Relaxed structures: LuCu2O4

A uniaxial stress strained LuCu2O4 along [001]. Positive strain is tensile. Indices refer to the conventional cell of the ordered crystal (I41/a). The atoms and the rest of the lattice relaxed, so that the only stress is the imposed one.

LuCu2O4 (I41/a), spin-polarized, relaxed in r2SCAN (VASP):
{"group": "I4_1/a", "origin": 2, "cell": {"a": 5.576, "c": 9.509}, "sites": [["Cu", "8c", 0, 0, 0], ["Lu", "4b", 0, 0.25, 0.625], ["O", "16f", 0.1476, 0.0456, 0.8223]]}

LuCu2O4 (I41/a), -2% uniaxial strain along [001], spin-polarized, relaxed in r2SCAN (VASP):
{"group": "I4_1/a", "origin": 2, "cell": {"a": 5.614, "c": 9.319}, "sites": [["Cu", "8d", 0, 0, 0.5], ["Lu", "4a", 0, 0.25, 0.125], ["O", "16f", 0.1478, 0.0454, 0.3211]]}

LuCu2O4 (I41/a), -2% uniaxial strain along [001], spin-polarized, relaxed in PBEsol (VASP):
{"group": "I4_1/a", "origin": 2, "cell": {"a": 5.597, "c": 9.287}, "sites": [["Cu", "8d", 0, 0, 0.5], ["Lu", "4a", 0, 0.25, 0.125], ["O", "16f", 0.1488, 0.0464, 0.3209]]}

LuCu2O4 (I41/a), -1% uniaxial strain along [001], spin-polarized, relaxed in r2SCAN (VASP):
{"group": "I4_1/a", "origin": 2, "cell": {"a": 5.595, "c": 9.414}, "sites": [["Cu", "8d", 0, 0, 0.5], ["Lu", "4a", 0, 0.25, 0.125], ["O", "16f", 0.1476, 0.0455, 0.3217]]}

LuCu2O4 (I41/a), -1% uniaxial strain along [001], spin-polarized, relaxed in PBEsol (VASP):
{"group": "I4_1/a", "origin": 2, "cell": {"a": 5.576, "c": 9.381}, "sites": [["Cu", "8c", 0, 0, 0], ["Lu", "4b", 0, 0.25, 0.625], ["O", "16f", 0.1485, 0.0465, 0.8215]]}

LuCu2O4 (I41/a), +1% uniaxial strain along [001], spin-polarized, relaxed in r2SCAN (VASP):
{"group": "I4_1/a", "origin": 2, "cell": {"a": 5.559, "c": 9.605}, "sites": [["Cu", "8d", 0, 0, 0.5], ["Lu", "4a", 0, 0.25, 0.125], ["O", "16f", 0.1475, 0.0457, 0.3229]]}

LuCu2O4 (I41/a), +1% uniaxial strain along [001], spin-polarized, relaxed in PBEsol (VASP):
{"group": "I4_1/a", "origin": 2, "cell": {"a": 5.538, "c": 9.571}, "sites": [["Cu", "8d", 0, 0, 0.5], ["Lu", "4a", 0, 0.25, 0.125], ["O", "16f", 0.1481, 0.0467, 0.3226]]}

LuCu2O4 (I41/a), +2% uniaxial strain along [001], spin-polarized, relaxed in r2SCAN (VASP):
{"group": "I4_1/a", "origin": 2, "cell": {"a": 5.542, "c": 9.7}, "sites": [["Cu", "8d", 0, 0, 0.5], ["Lu", "4a", 0, 0.25, 0.125], ["O", "16f", 0.1476, 0.0457, 0.3234]]}

LuCu2O4 (I41/a), +2% uniaxial strain along [001], spin-polarized, relaxed in PBEsol (VASP):
{"group": "I4_1/a", "origin": 2, "cell": {"a": 5.52, "c": 9.666}, "sites": [["Cu", "8d", 0, 0, 0.5], ["Lu", "4a", 0, 0.25, 0.125], ["O", "16f", 0.1479, 0.0467, 0.3231]]}

LuCu2O4 (I41/a), +2% uniaxial strain along [001], other dimensions held, spin-polarized, relaxed in r2SCAN (VASP):
{"group": "I4_1/a", "origin": 2, "cell": {"a": 5.576, "c": 9.7}, "sites": [["Cu", "8c", 0, 0, 0], ["Lu", "4b", 0, 0.25, 0.625], ["O", "16f", 0.1486, 0.0451, 0.8235]]}

LuCu2O4 (I41/a), +2% uniaxial strain along [001], other dimensions held, spin-polarized, relaxed in PBEsol (VASP):
{"group": "I4_1/a", "origin": 2, "cell": {"a": 5.557, "c": 9.666}, "sites": [["Cu", "8d", 0, 0, 0.5], ["Lu", "4a", 0, 0.25, 0.125], ["O", "16f", 0.1491, 0.046, 0.3232]]}
